Relaxed structures: Pm-3m Ba3SnO(110) on I41/a BaAu2O4(112)

3 cells of Ba3SnO(110) on 2 of BaAu2O4(112), with [1-11] along [1-10]; the film is strained by +3.0% and −3.5% in the plane and +0.3% along its normal. The learned potential PET-MAD placed the film on the substrate, for up to three pairs of terminations. DFT then relaxed up to 6 Å on each side of the interface, with the rest of the substrate held and the rest of the film rigid, and the same atoms of each slab alone.

The interface (48 Au, 51 Ba, 105 O and 9 Sn atoms), relaxed in r2SCAN+rVV10:
213
Lattice="0 9.0873 0 -13.7235 0 0 0 0 46.08" pbc="T T F"
O -13.669 6.757 7.049
O -6.807 6.757 7.049
Au -12.075 5.747 7.625
Au -5.214 5.747 7.625
O -7.552 2.382 7.846
O -0.69 2.382 7.846
O -11.758 8.831 7.79
O -4.896 8.831 7.79
Au -13.545 8.186 8.453
Au -6.683 8.186 8.453
O -8.7 2.078 8.569
O -1.838 2.078 8.569
Ba -11.78 2.261 8.57
Ba -4.918 2.261 8.57
Ba -8.217 4.827 8.603
Ba -1.356 4.827 8.603
Au -10.137 8.091 8.673
Au -3.276 8.091 8.673
O -10.776 4.792 8.84
O -3.915 4.792 8.84
O -8.322 7.433 9.309
O -1.46 7.433 9.309
O -13.398 0.555 9.845
O -6.537 0.555 9.845
O -12.964 3.973 10.345
O -6.102 3.973 10.345
Au -8.346 1.225 10.377
Au -1.485 1.225 10.377
Au -11.763 5.579 10.457
Au -4.901 5.579 10.457
O -10.693 7.257 10.516
O -3.831 7.257 10.516
O -10.227 1.804 10.862
O -3.365 1.804 10.862
O -8.605 4.174 11.345
O -1.743 4.174 11.345
O -12.756 6.395 11.992
O -5.894 6.395 11.992
Ba -12.012 0.013 12.068
Ba -5.151 0.013 12.068
Au -10.323 3.416 12.058
Au -6.902 3.396 12.079
Au -3.461 3.416 12.058
Au -0.04 3.396 12.079
Ba -8.566 6.835 12.076
Ba -1.704 6.835 12.076
O -7.913 0.387 12.175
O -1.051 0.387 12.175
O -12.033 2.657 12.817
O -5.171 2.657 12.817
O -10.426 5.09 13.185
O -3.564 5.09 13.185
Au -8.815 1.136 13.792
Au -1.953 1.136 13.792
O -7.715 2.818 13.821
O -0.853 2.818 13.821
Au -12.246 5.68 13.792
Au -5.384 5.68 13.792
O -9.915 8.541 13.763
O -3.054 8.541 13.763
O -7.204 6.269 14.399
O -0.342 6.269 14.399
O -12.459 8.702 14.767
O -5.597 8.702 14.767
O -9.748 1.886 15.403
O -2.886 1.886 15.403
Ba -12.457 2.272 15.494
Ba -5.595 2.272 15.494
Ba -9.026 4.544 15.494
Ba -2.164 4.544 15.494
Au -10.741 7.951 15.494
Au -7.311 7.951 15.494
Au -3.88 7.951 15.494
Au -0.449 7.951 15.494
O -11.735 4.929 15.586
O -4.874 4.929 15.586
O -9.024 7.201 16.222
O -2.162 7.201 16.222
O -7.417 0.546 16.59
O -0.555 0.546 16.59
Au -9.237 1.136 17.197
Au -2.375 1.136 17.197
O -6.907 3.997 17.168
O -0.045 3.997 17.168
Au -12.668 5.68 17.197
Au -5.806 5.68 17.197
O -11.568 7.362 17.226
O -4.706 7.362 17.226
O -11.057 1.726 17.804
O -4.195 1.726 17.804
O -9.45 4.158 18.172
O -2.588 4.158 18.172
O -13.601 6.43 18.808
O -6.739 6.43 18.808
Ba -12.879 0 18.899
Ba -6.017 0 18.899
Au -11.164 3.408 18.899
Au -7.733 3.408 18.899
Au -4.302 3.408 18.899
Au -0.871 3.408 18.899
Ba -9.448 6.816 18.899
Ba -2.586 6.816 18.899
O -8.727 0.386 18.991
O -1.865 0.386 18.991
O -12.877 2.657 19.627
O -6.015 2.657 19.627
O -11.27 5.09 19.995
O -4.408 5.09 19.995
Au -9.659 1.136 20.602
Au -2.798 1.136 20.602
O -8.559 2.818 20.631
O -1.697 2.818 20.631
Au -13.09 5.68 20.602
Au -6.228 5.68 20.602
O -10.76 8.541 20.573
O -3.898 8.541 20.573
O -8.048 6.269 21.209
O -1.187 6.269 21.209
O -13.303 8.702 21.577
O -6.441 8.702 21.577
O -10.604 1.885 22.195
O -3.682 1.849 22.298
Ba -13.311 2.301 22.265
Ba -6.399 2.337 22.287
Ba -9.842 4.505 22.278
Ba -2.974 4.497 22.267
Au -8.161 7.943 22.277
Au -1.298 7.944 22.292
Au -11.588 7.954 22.293
Au -4.723 7.985 22.312
O -12.542 4.95 22.397
O -5.602 5.058 22.406
O -9.872 7.19 23
O -3.014 7.183 22.978
O -8.318 0.549 23.353
O -1.44 0.509 23.423
O -7.661 4.11 23.71
O -0.867 4.019 23.907
Au -10.153 1.08 23.982
Au -13.541 5.701 23.966
Au -6.627 5.747 23.979
O -12.405 7.37 24.033
Au -3.239 1.028 24.105
O -5.523 7.461 24.093
O -11.97 1.757 24.535
O -5.06 1.655 24.78
O -10.086 3.921 24.939
O -3.362 4.004 24.996
O -0.847 6.477 25.494
Ba -3.375 6.662 25.51
Ba -7.163 9.008 25.498
Ba -0.005 0.051 25.613
Ba -10.334 6.697 25.589
Au -8.332 3.182 25.68
O -7.613 6.393 25.651
O -9.78 0.267 25.798
Au -11.786 3.328 25.77
Au -1.635 3.344 25.814
O -2.883 0.17 25.941
Au -5.002 3.341 25.871
O -13.575 2.765 26.612
O -6.667 2.572 26.795
O -4.766 4.888 27.245
O -11.277 4.57 27.295
Ba -13.674 5.462 27.57
Ba -4.351 0.987 27.733
O -12.788 7.917 27.687
Ba -9.982 1.804 27.809
Ba -7.301 5.09 27.753
Au -1.462 2.688 28.52
Au -11.006 8.098 28.747
Sn -3.633 4.421 28.915
O -2.379 5.957 29.005
Ba -1.158 8.211 29.27
Ba -10.954 5.016 29.739
Sn -8.601 7.898 29.94
O -3.682 0.139 29.98
O -8.859 3.572 29.975
Sn -13.143 2.087 30.239
O -13.247 6.363 30.324
Ba -5.33 8.107 31.311
Ba -1.103 5.059 31.367
Ba -9.663 1.833 31.538
Ba -2.816 1.724 31.675
Ba -7.473 4.731 31.683
Ba -12.057 7.871 31.844
O -10.87 0.383 33.699
Ba -13.156 1.898 33.698
Sn -6.296 1.898 33.697
O -1.721 3.412 33.699
Sn -10.87 4.928 33.697
Ba -4.007 4.927 33.698
O -6.296 6.441 33.699
Ba -8.582 7.956 33.698
Sn -1.721 7.957 33.697
Ba -9.58 2.054 35.403
Ba -0.431 5.083 35.403
Ba -5.005 8.112 35.403
Ba -2.729 2.001 35.82
Ba -7.303 5.03 35.82
Ba -11.878 8.059 35.82
Sn -13.036 1.976 37.38
Sn -3.886 5.005 37.38
Sn -8.461 8.034 37.38
O -4.315 0.176 37.59
O -8.889 3.205 37.59
O -13.464 6.234 37.59
Ba -6.151 2.003 37.677
Ba -10.725 5.032 37.677
Ba -1.576 8.061 37.677
Ba -9.977 1.506 39.057
Ba -0.828 4.535 39.057
Ba -5.402 7.564 39.057

The strained slab of Pm-3m Ba3SnO(110) alone (27 Ba, 9 O and 9 Sn atoms), relaxed in r2SCAN+rVV10:
45
Lattice="0 9.0873 0 -13.7235 0 0 0 0 24" pbc="T T F"
Ba -9.973 1.475 6.608
Ba -0.824 4.504 6.608
Ba -5.398 7.533 6.608
Ba -6.089 2.059 8.009
Ba -10.664 5.089 8.009
Ba -1.514 8.118 8.009
O -4.316 0.176 8.057
O -8.89 3.205 8.057
O -13.464 6.234 8.057
Sn -12.979 1.989 8.371
Sn -3.83 5.018 8.371
Sn -8.405 8.047 8.371
Ba -2.713 1.981 10.037
Ba -7.287 5.011 10.037
Ba -11.862 8.04 10.037
Ba -9.575 2.043 10.204
Ba -0.426 5.072 10.204
Ba -5.001 8.101 10.204
O -10.82 0.394 12.025
Ba -13.106 1.909 12.025
Sn -6.245 1.909 12.024
O -1.671 3.423 12.025
Sn -10.82 4.938 12.024
Ba -3.957 4.938 12.025
O -6.245 6.452 12.025
Ba -8.531 7.967 12.025
Sn -1.671 7.968 12.024
Ba -9.53 2.065 13.73
Ba -0.381 5.094 13.73
Ba -4.955 8.123 13.73
Ba -2.679 2.012 14.147
Ba -7.253 5.041 14.147
Ba -11.828 8.07 14.147
Sn -12.985 1.987 15.707
Sn -3.836 5.016 15.707
Sn -8.411 8.045 15.707
O -4.265 0.187 15.917
O -8.839 3.216 15.917
O -13.414 6.245 15.917
Ba -6.1 2.014 16.004
Ba -10.675 5.043 16.004
Ba -1.526 8.072 16.004
Ba -9.927 1.517 17.384
Ba -0.777 4.546 17.384
Ba -5.352 7.575 17.384
